Relaxed surfaces of NbAlCo2 (Fm-3m)

Miller indices refer to the conventional cell with roughly a = 5.9 Å. A slab's termination, or an adsorbate's site, needn't be the most stable one. Unless it was free, the lattice is the bulk crystal's, which may come from another functional.

A (110) slab with H added as an adsorbate (Al10Co20HNb10, net moment 17.2 μB), relaxed in r2SCAN with the first 24 atoms held:
41
Lattice="4.1968 5.9352 0 -4.1968 5.9352 0 0 0 23.1736" pbc="T T F"
Nb 0 0 6.133
Al 0 2.968 6.112
Nb 0 5.935 6.133
Al 0 8.903 6.112
Co -2.098 4.432 6.28
Co 2.098 4.432 6.28
Co -2.098 7.438 6.28
Co 2.098 7.438 6.28
Co 0 1.449 8.204
Nb -2.098 2.968 8.233
Nb 2.098 2.968 8.233
Co 0 4.486 8.204
Al -2.098 5.935 8.239
Al 2.098 5.935 8.239
Co 0 7.385 8.204
Co 0 10.421 8.204
Nb 0 0 10.337
Al 0 2.968 10.337
Co -2.098 4.462 10.337
Co 2.098 4.462 10.337
Nb 0 5.935 10.337
Co -2.098 7.408 10.337
Co 2.098 7.408 10.337
Al 0 8.903 10.337
Nb 2.098 2.971 12.441
Al -2.098 5.935 12.414
Al 2.098 5.935 12.443
Nb 2.098 8.899 12.441
Co 0.001 1.448 12.476
Co -0.001 4.487 12.476
Co -0.001 7.383 12.476
Co 0.001 10.422 12.476
Co -2.098 4.428 14.392
Co 2.098 4.448 14.419
Co -2.098 7.442 14.392
Co 2.098 7.423 14.419
Nb -4.191 5.935 14.55
Nb -0.006 5.935 14.55
Al 0 2.968 14.559
Al 0 8.903 14.559
H -2.098 5.935 15.373

A (110) slab with N added as an adsorbate (Al10Co20NNb10, net moment 17.2 μB), relaxed in r2SCAN with the first 24 atoms held:
41
Lattice="4.1968 5.9352 0 -4.1968 5.9352 0 0 0 23.1736" pbc="T T F"
Nb 0 0 6.133
Al 0 2.968 6.112
Nb 0 5.935 6.133
Al 0 8.903 6.112
Co -2.098 4.432 6.28
Co 2.098 4.432 6.28
Co -2.098 7.438 6.28
Co 2.098 7.438 6.28
Co 0 1.449 8.204
Nb -2.098 2.968 8.233
Nb 2.098 2.968 8.233
Co 0 4.486 8.204
Al -2.098 5.935 8.239
Al 2.098 5.935 8.239
Co 0 7.385 8.204
Co 0 10.421 8.204
Nb 0 0 10.337
Al 0 2.968 10.337
Co -2.098 4.462 10.337
Co 2.098 4.462 10.337
Nb 0 5.935 10.337
Co -2.098 7.408 10.337
Co 2.098 7.408 10.337
Al 0 8.903 10.337
Nb 2.098 2.998 12.427
Al -2.098 5.935 12.404
Nb 2.098 8.873 12.427
Co 0.02 1.436 12.478
Co -0.02 4.499 12.478
Al 2.098 5.935 12.465
Co -0.02 7.372 12.478
Co 0.02 10.434 12.478
Co -2.098 4.208 14.43
Co -2.098 7.663 14.429
Al 0 2.967 14.532
Co 2.098 4.466 14.459
Co 2.098 7.404 14.459
Al 0 8.902 14.532
Nb -4.121 5.935 14.582
Nb -0.076 5.935 14.582
N -2.098 5.936 15.103
